Relaxed structures: amorphous Ta62Sr38 oxide

A learned potential made each cell by melting and quenching, and DFT then relaxed it at 0 K.

A cell of the glass, with its volume free (O68Sr13Ta22), relaxed in r2SCAN+rVV10:
103
Lattice="11.3746 0 0 0 11.3746 0 0 0 11.3746" pbc="T T T"
Sr 5.844 8.694 0.154
O 11.167 5.006 0.316
Ta 5.017 4.973 0.439
O 2.882 5.413 0.394
O 8.833 3.505 0.545
Sr 8.979 6.244 0.606
Ta 1.127 6.186 1.025
O 8.349 8.505 0.972
O 3.869 10.07 1.019
O 1.33 10.317 1.054
O 9.167 11.332 1.153
O 5.122 1.079 1.343
O 11.083 7.445 1.587
O 2.216 7.683 1.632
Sr 7.452 1.716 2.03
O 10.797 3.089 1.97
O 5.813 3.841 1.954
O 5.051 6.187 1.974
O 6.608 10.237 2.054
Sr 3.491 2.594 2.201
Ta 0.813 8.956 2.236
Ta 8.486 9.878 2.17
Sr 0.158 0.786 2.279
Ta 4.619 10.785 2.589
O 7.844 5.856 2.685
O 1.021 5.284 2.801
O 10.634 9.981 2.933
O 3.144 0.411 3.223
Ta 6.316 5.206 3.312
O 1.566 2.722 3.62
Ta 11.334 3.853 3.56
Sr 3.359 7.137 3.677
O 4.323 9.367 3.729
O 5.862 0.639 3.874
O 8.794 8.766 3.903
O 1.562 8.947 3.901
O 8.442 11.321 3.883
O 4.073 3.882 4.186
O 9.757 4.693 4.304
O 10.21 2.244 4.526
O 7.132 3.898 4.52
O 5.917 6.676 4.563
Ta 9.906 9.988 4.958
O 0.007 0.001 5.241
Ta 7.002 0.035 5.219
O 6.356 9.56 5.216
Ta 2.563 3.627 5.273
Sr 9.163 6.785 5.312
Sr 2.759 10.545 5.321
Ta 8.803 3.333 5.457
O 2.411 5.618 5.493
O 0.604 3.758 5.614
O 7.716 1.767 5.885
O 10.683 8.648 5.919
O 3.795 7.831 6.014
Ta 5.702 8.002 6.016
O 2.18 1.778 6.056
Ta 0.223 1.688 6.175
O 8.56 10.41 6.285
O 5.396 0.326 6.526
Sr 5.636 2.852 6.756
O 8.549 4.71 6.785
O 7.513 7.72 6.91
O 10.098 2.853 6.97
O 3.454 3.867 6.952
Ta 3.374 6.003 7.115
O 5.234 6.086 7.073
O 10.872 6.017 7.525
O 5.503 9.151 7.68
O 0.341 1.076 7.883
Ta 10.162 4.49 8.165
O 2.573 7.408 8.206
Ta 7.86 9.271 8.193
Sr 0.28 8.265 8.256
Ta 5.13 10.98 8.311
O 6.818 3.594 8.642
O 7.147 10.975 8.61
O 9.62 9.422 8.685
O 3.286 10.671 8.669
O 4.811 1.568 8.847
Sr 6.866 6.063 8.753
O 3.134 5.179 8.921
Sr 2.313 2.518 8.965
O 0.144 3.812 9.372
O 9.018 5.034 9.584
O 7.339 8.241 9.637
O 9.395 2.414 9.724
Sr 10.293 0.031 9.936
O 1 10.047 9.908
Ta 2.971 6.767 10.036
Ta 7.736 3.297 10.2
O 5.254 10.864 10.344
O 3.452 8.587 10.394
O 4.899 6.452 10.524
O 1.144 6.947 10.544
Ta 2.644 10.338 10.663
Ta 4.935 1.329 10.838
O 2.981 0.904 10.866
O 6.853 1.812 10.921
O 6.789 4.884 11.06
Ta 10.615 3.232 11.16
O 4.346 3.27 11.152
O 0.247 1.708 11.306

A cell of the glass, with its volume free (O63Sr13Ta20), relaxed in r2SCAN+rVV10:
96
Lattice="11.3139 0 0 0 11.3139 0 0 0 11.3139" pbc="T T T"
O 3.741 7.607 0.039
Sr 10.465 7.978 0.031
O 8.741 9.848 0.33
Sr 2.41 1.246 0.617
O 5.943 6.023 0.618
O 3.26 3.436 0.716
Ta 2.145 8.849 0.76
O 3.264 10.319 0.828
Sr 8.236 5.019 0.881
O 1.298 6.818 0.921
O 6.184 3.369 1.019
O 5.893 8.751 1.421
Sr 10.039 0.854 1.47
O 8.545 7.422 1.486
Ta 4.843 7.038 1.573
O 0.561 9.451 1.559
Ta 7.735 9.052 1.678
O 4.54 1.455 2.104
Ta 4.479 3.283 2.101
O 3.658 5.517 2.106
O 9.487 3.141 2.186
O 7.18 10.95 2.382
O 3.017 8.031 2.515
O 0.993 1.528 2.669
Ta 1.883 6.258 2.669
Sr 4.582 10.495 2.835
O 1.103 4.502 3.046
O 7.963 4.953 3.269
O 5.645 6.856 3.52
O 5.581 4.039 3.588
O 0.287 7.08 3.591
O 3.205 2.985 3.708
O 8.011 8.97 3.701
O 9.672 11.07 3.848
Sr 0.42 9.523 3.888
Ta 1.354 2.73 4.028
Ta 9.151 3.459 3.964
Ta 7.815 0.023 4.099
O 7.917 1.862 4.168
Ta 6.566 5.461 4.416
O 10.13 5.015 4.585
O 2.321 6.28 4.634
O 2.773 10.367 4.557
O 10.67 2.456 4.65
O 5.877 0.072 4.874
Ta 0.42 5.741 5.111
Sr 5.034 2.521 5.353
O 7.878 6.635 5.404
Ta 8.13 8.441 5.48
O 1.179 4.089 5.608
O 1.879 1.423 5.665
O 7.874 3.884 5.695
Sr 3.952 7.325 5.899
O 5.371 5.247 5.989
O 9.964 8.621 6.013
O 7.938 10.498 5.992
Sr 10.248 0.61 6.225
O 6.301 8.596 6.154
O 0.77 10.155 6.323
Ta 2.527 11.015 6.27
Ta 5.811 10.445 6.646
O 4.067 9.643 6.689
O 11.262 6.478 6.795
O 4.375 0.775 7.068
O 3.732 3.553 7.431
Ta 0.083 8.447 7.419
O 6.144 2.875 7.54
O 1.859 8.08 7.517
O 8.582 1.657 7.634
Ta 8.046 3.433 7.586
Sr 1.292 3.117 7.734
O 9.876 4.203 7.879
Ta 5.316 4.902 7.949
O 7.123 5.267 8.089
O 0.116 1.147 8.236
O 2.404 10.814 8.332
O 4.337 6.424 8.401
O 6.353 10.367 8.379
Ta 4.346 2.102 8.599
O 10.65 9.952 8.597
Ta 10.654 5.597 8.906
O 10.512 7.538 8.903
Sr 3.73 8.848 9.109
O 1.06 5.056 9.188
Ta 0.747 11.076 9.263
O 2.732 1.899 9.443
Sr 8.389 11.112 9.411
O 5.008 3.789 9.628
O 7.827 3.446 9.71
O 5.527 1.214 9.882
O 1.482 9.147 10.287
Sr 3.064 5.303 10.559
O 9.946 5.58 10.577
Ta 6.688 2.449 10.765
O 0.325 0.441 10.931
O 7.994 1.283 11.296

A cell of the glass, with its volume free (O68Sr13Ta22), relaxed in r2SCAN+rVV10:
103
Lattice="11.3814 0 0 0 11.3814 0 0 0 11.3814" pbc="T T T"
Ta 9.07 1.322 0.099
O 5.497 11.03 0.166
Sr 9.556 4.569 0.445
O 2.105 10.661 0.441
O 0.811 3.876 0.748
O 11.29 6.359 0.691
O 8.006 2.62 0.925
O 10.551 0.388 1.034
O 2.702 5.389 1.04
O 8.178 8.822 1.037
Ta 9.777 9.948 1.104
O 2.722 8.083 1.196
O 0.063 8.882 1.241
Ta 4.176 6.814 1.269
Ta 6.469 10.049 1.346
O 5.465 8.306 1.36
O 8.141 11.243 1.359
Ta 6.601 3.822 1.769
O 5.407 5.403 2.102
Ta 1.963 9.725 2.05
O 2.075 2.108 2.391
Ta 1.799 4.114 2.401
Ta 0.082 7.196 2.437
Sr 7.468 7.028 2.532
O 8.107 4.623 2.564
O 5.862 2.588 2.824
O 6.001 10.81 2.912
O 9.858 6.772 3.112
O 9.887 9.88 3.093
O 3.382 10.051 3.122
O 0.928 11.099 3.138
O 1.056 5.747 3.171
O 3.897 6.996 3.313
Sr 4.166 0.986 3.531
O 0.237 3.371 3.547
O 3.366 4.162 3.591
O 0.926 8.579 3.609
Sr 8.014 0.327 3.92
Ta 0.804 1.54 3.895
O 7.634 8.848 4.145
Ta 4.543 5.542 4.302
Sr 9.678 4.593 4.533
O 6.414 6.064 4.53
O 10.599 0.765 4.574
Ta 10.987 10.128 4.629
O 8.319 2.593 4.898
O 1.889 1.486 5.338
O 5.811 1.52 5.299
Sr 3.115 8.675 5.374
O 10.365 8.378 5.547
O 9.287 10.466 5.701
Ta 8.222 8.788 5.846
O 1.117 10.285 5.821
O 3.889 6.202 5.858
O 5.737 4.302 6.036
Ta 7.007 2.833 6.143
O 8.615 6.784 6.106
O 3.717 11.086 6.151
O 6.59 10.37 6.299
O 6.392 7.875 6.42
Ta 6.859 5.984 6.472
Ta 5.311 0.361 6.811
O 8.12 4.43 6.895
O 10.665 5.213 6.931
Ta 10.993 7.107 6.896
O 1.407 7.33 6.873
Ta 1.705 0.193 7.292
O 7.122 1.623 7.55
O 4.516 1.846 7.805
Sr 9.135 0.158 7.946
O 9.981 2.549 7.897
O 8.123 9.066 7.888
O 1.851 1.995 8.042
O 4.323 8.469 7.957
Ta 6.095 9.079 8.106
O 0.088 11.219 8.082
Sr 3.408 6.314 8.27
Ta 9.651 4.21 8.359
O 6.437 6.17 8.369
O 10.527 7.722 8.527
O 2.533 10.589 8.599
O 5.507 10.883 8.584
Ta 3.324 2.888 8.923
O 4.811 4.186 9.021
O 8.098 4.307 9.505
O 2.164 4.375 9.524
O 10.898 5.025 9.726
Sr 0.658 9.279 9.688
O 6.308 8.711 9.896
Sr 5.98 1.537 10.007
Sr 8.546 7.914 10.036
O 8.16 0.674 10.052
Ta 6.261 5.203 10.122
O 1.8 7.038 10.064
Sr 3.951 9.63 10.348
O 3.472 1.947 10.447
O 9.921 9.845 10.61
O 10.3 2.456 10.724
Ta 1.155 5.458 10.755
O 4.779 6.353 10.854
Sr 1.172 1.528 11.326
O 5.913 3.713 11.31
O 7.453 5.998 11.368

A cell of the glass, with its volume free (O68Sr13Ta22), relaxed in r2SCAN+rVV10:
103
Lattice="11.557 0 0 0 11.557 0 0 0 11.557" pbc="T T T"
O 5.359 5.133 0.116
O 3.076 0.048 0.173
O 10.226 7.172 0.256
Ta 6.577 6.554 0.359
O 7.618 8.378 0.505
O 10.141 9.83 0.53
O 8.268 5.553 0.591
Ta 6.853 0.47 0.674
Ta 2.74 1.92 0.704
O 1.269 3.188 0.924
O 8.702 0.349 1.139
O 4.101 2.834 1.414
Ta 9.171 8.43 1.462
Ta 10.361 5.557 1.644
Ta 2.164 10.617 1.649
O 3.304 9.062 1.759
O 9.623 3.856 2.049
O 2.053 0.983 2.242
O 6.254 6.91 2.17
O 0.363 10.381 2.156
O 6.061 0.703 2.305
Sr 6.413 3.368 2.299
Sr 2.704 4.889 2.291
Ta 10.21 11.191 2.28
O 10.649 1.496 2.437
O 0.318 5.483 2.605
O 9.541 6.982 2.734
O 8.876 9.786 2.747
O 2.42 7.067 3.336
O 4.866 5.018 3.413
O 2.676 10.535 3.549
Ta 9.949 2.806 3.733
Ta 3.209 8.649 3.751
O 8.283 2.209 3.939
O 7.521 5.185 3.896
Ta 6.035 6.493 4.086
O 10.467 11.103 4.169
O 4.937 8.168 4.273
O 2.773 3.587 4.421
O 5.427 2.547 4.597
Sr 6.714 0.402 4.672
Sr 2.701 1.091 4.705
O 10.123 4.531 4.748
Sr 0.802 6.416 4.994
Ta 4.44 3.99 5.117
O 10.917 1.931 5.165
Ta 8.769 5.925 5.246
O 7.422 7.364 5.155
O 2.003 8.758 5.348
O 5.363 5.684 5.747
O 4.615 11.258 5.732
Ta 10.697 0.128 5.956
O 10.194 7.096 5.959
O 8.756 11.532 6.177
O 1.116 11.438 6.305
O 2.629 5.66 6.358
O 10.835 9.784 6.738
O 8.248 5.261 6.82
O 4.17 3.346 6.99
Ta 1.437 9.552 7.03
O 1.388 3.207 7.252
Sr 10.273 3.691 7.587
Sr 6.343 7.044 7.568
Ta 10.154 8.167 7.647
Ta 4.855 10.911 7.551
O 6.569 0.328 7.672
O 10.444 1.094 7.687
Ta 2.685 4.445 7.675
O 0.718 7.915 7.694
O 8.361 8.443 7.684
O 3.15 9.803 7.669
Ta 8.448 0.807 7.964
O 8.024 2.563 7.965
O 5.626 9.367 8.359
O 4.039 0.579 8.705
Sr 1.455 1.19 8.653
O 10.229 6.467 8.821
O 0.926 10.407 8.908
O 4.312 4.995 8.991
Sr 5.63 2.552 9.051
O 1.552 5.112 9.164
O 10.323 9.052 9.481
O 3.053 7.5 9.637
O 8.645 0.198 9.716
O 11.491 2.931 9.715
O 8.974 4.126 9.804
Sr 7.654 9.473 9.811
O 7.517 6.675 9.953
Sr 0.768 7.259 10.153
Ta 9.186 5.823 10.304
O 2.613 2.687 10.377
Sr 3.936 9.656 10.402
Ta 3.911 6.11 10.463
Ta 11.465 10.31 10.521
Ta 1.095 3.955 10.673
O 11.492 0.511 11.014
O 5.205 7.55 10.956
O 6.052 10.741 11.179
Sr 9.639 2.2 11.266
O 6.814 2.143 11.432
O 11.043 4.982 11.374
O 2.427 5.553 11.512
O 1.349 9.534 11.461

A cell of the glass, with its volume free (O63Sr13Ta20), relaxed in r2SCAN+rVV10:
96
Lattice="11.2137 0 0 0 11.2137 0 0 0 11.2137" pbc="T T T"
O 1.867 2.676 0.039
O 7.46 7.435 0.121
O 6.187 4.683 0.159
O 1.831 5.404 0.444
Ta 5.717 7.957 0.414
Sr 8.438 10.918 0.456
O 6.168 1.016 0.841
Ta 11.121 2.237 0.944
Ta 4.572 10.925 0.963
Sr 9.477 6.343 1.079
O 10.45 3.892 1.268
Sr 2.177 7.677 1.407
O 4.069 9.137 1.433
Ta 2.225 4.053 1.645
O 9.524 9.212 1.724
O 4.016 4.113 1.934
O 5.189 6.831 1.901
O 10.172 1.052 1.959
O 6.443 3.047 2.083
O 3.895 0.929 2.215
O 1.282 2.437 2.331
Ta 5.9 5.058 2.299
O 7.719 5.434 2.52
O 0.107 7.146 2.743
O 1.139 9.607 2.734
O 5.851 10.622 2.772
Ta 5.947 1.281 3.01
O 1.625 4.909 3.247
Ta 10.612 8.996 3.157
Sr 8.896 3.268 3.257
Sr 1.047 0.61 3.8
O 7.598 1.207 3.79
O 5.466 5.125 4.06
Sr 4.107 9.158 4.155
O 10.059 5.228 4.285
Ta 0.449 6.041 4.342
O 9.353 7.971 4.35
O 4.88 1.804 4.593
O 2.555 6.857 4.69
O 10.495 10.198 4.719
O 10.614 2.456 5
Sr 7.698 6.173 4.956
Sr 3.536 4.36 5.183
O 6.069 7.981 5.214
O 7.468 3.724 5.265
O 2.615 10.853 5.415
O 0.383 7.595 5.646
Sr 8.938 0.848 5.872
O 0.951 4.806 5.959
Ta 9.895 8.634 6.129
O 5.34 10.625 6.078
O 2.109 2.231 6.161
O 8.232 9.779 6.226
Ta 5.044 1.346 6.431
Ta 0.411 3.041 6.426
Ta 6.473 9.176 6.521
Ta 2.411 7.227 6.574
O 3.606 8.587 6.766
O 0.145 0.728 6.893
O 6.794 1.436 6.943
O 9.002 7.237 6.895
Ta 2.057 0.259 7.038
O 4.998 3.222 6.958
Ta 7.007 3.597 7.018
O 3.397 5.814 7.173
O 8.839 3.156 7.397
O 6.761 5.371 7.519
O 10.467 9.537 7.823
O 3.775 0.86 7.886
O 1.154 7.239 8.111
O 1.655 10.002 8.128
O 11.066 3.177 8.227
O 6.336 8.572 8.238
O 9.131 0.837 8.608
Ta 10.873 0.267 8.85
O 2.739 3.628 8.893
O 1.47 1.125 8.991
Sr 8.098 6.772 9.038
Sr 4.737 5.04 9.056
Sr 3.986 9.368 9.123
O 7.113 3.159 9.217
Ta 9.156 2.931 9.322
Sr 0.756 5.132 9.42
Ta 0.44 8.555 9.372
Ta 2.954 2.053 9.793
O 9.478 4.659 9.866
O 10.521 7.314 10.153
O 10.839 10.219 10.243
O 10.64 1.753 10.32
O 4.775 2.57 10.269
O 4.728 7.264 10.264
O 1.927 8.546 10.437
O 3.571 0.187 10.646
O 8.33 2.296 11.122
O 5.976 9.815 11.114
Ta 6.471 2.84 11.152

A cell of the glass, with its volume free (O68Sr13Ta22), relaxed in r2SCAN+rVV10:
103
Lattice="11.5187 0 0 0 11.5187 0 0 0 11.5187" pbc="T T T"
O 4.492 3.887 0.015
Ta 2.883 2.694 0.058
Sr 11.317 0.007 0.239
O 8.812 6.244 0.152
O 9.047 10.18 0.3
O 11.315 5.183 0.403
O 1.361 7.588 0.57
O 7.703 3.884 0.832
O 1.823 10.258 0.761
Ta 5.898 4.488 1.099
Ta 9.555 4.874 1.094
O 6.031 6.286 1.168
O 6.442 11.002 1.182
O 8.314 1.419 1.368
Sr 2.102 5.509 1.686
O 3.519 8.481 1.731
O 2.5 2.88 1.819
Ta 8.306 10.908 1.841
Ta 1.285 8.937 1.947
O 11.063 9.306 2.137
O 10.032 0.221 2.552
O 10.113 3.29 2.565
O 9.67 5.977 2.657
O 5.25 4.022 2.769
Sr 7.468 7.179 3.021
O 8.369 9.443 3.028
Ta 9.121 1.876 3.356
Ta 4.028 9.104 3.534
O 5.911 9.074 3.451
O 7.606 0.332 3.662
O 0.639 5.23 3.675
O 3.35 6.109 3.669
O 3.856 10.872 3.665
O 1.905 8.83 3.771
Sr 0.927 2.725 3.912
O 7.771 3.144 3.993
Sr 5.04 1.395 4.429
Ta 10.554 5.84 4.414
Sr 10.906 10.245 4.424
Ta 4.278 4.734 4.513
O 3.171 3.271 4.56
O 6.105 5.839 4.563
O 1.317 0.373 4.716
Ta 7.288 10.103 4.733
O 10.089 1.624 4.886
O 8.675 5.752 4.994
O 10.933 7.531 4.981
Ta 7.312 4.355 5.383
O 4.206 8.321 5.381
O 5.615 3.519 5.584
O 6.973 8.275 5.638
O 8.89 10.03 5.617
Sr 1.941 7.168 5.685
O 6.066 11.087 5.721
O 10.899 4.758 6.08
O 4.139 5.746 6.232
Ta 5.561 7.085 6.271
Ta 1.516 0.495 6.502
O 0.969 2.379 6.631
O 8.15 3.561 6.89
Sr 9.109 7.858 6.942
O 2.087 10.033 6.909
O 3.404 0.912 7.005
O 6.861 5.733 6.999
Sr 4.583 10.046 7.227
O 11.398 11.21 7.157
O 1.974 5.061 7.258
Sr 9.528 1.453 7.434
Ta 0.462 4.111 7.463
O 0.009 8.203 7.769
O 5.282 7.753 7.977
O 8.568 10.914 8.063
Ta 0.757 9.764 8.373
Ta 7.739 4.764 8.52
O 9.165 5.846 8.675
O 11.239 2.813 8.853
O 4.998 0.075 9.046
O 1.744 0.163 8.989
Ta 3.377 1.048 8.963
Sr 3.85 5.213 9.002
O 0.24 5.162 9.181
O 3.225 2.853 9.268
O 8.128 3.119 9.42
O 8.688 8.391 9.377
O 2.024 8.949 9.629
O 6.352 5.303 9.656
O 10.894 10.067 9.744
Ta 8.847 10.224 9.695
Sr 10.708 7.174 10.241
O 6.929 10.277 10.201
O 9.254 0.763 10.298
Sr 6.468 7.626 10.436
Ta 0.179 3.732 10.508
O 3.871 7 10.703
O 6.447 1.565 10.926
O 2.019 4.364 10.965
O 4.484 9.72 11.012
Ta 5.599 11.336 11.007
O 3.766 0.983 11.097
O 1.046 2.077 11.143
Ta 8.265 2.128 11.058
Ta 3.043 8.531 11.209
O 9.963 3.251 11.347
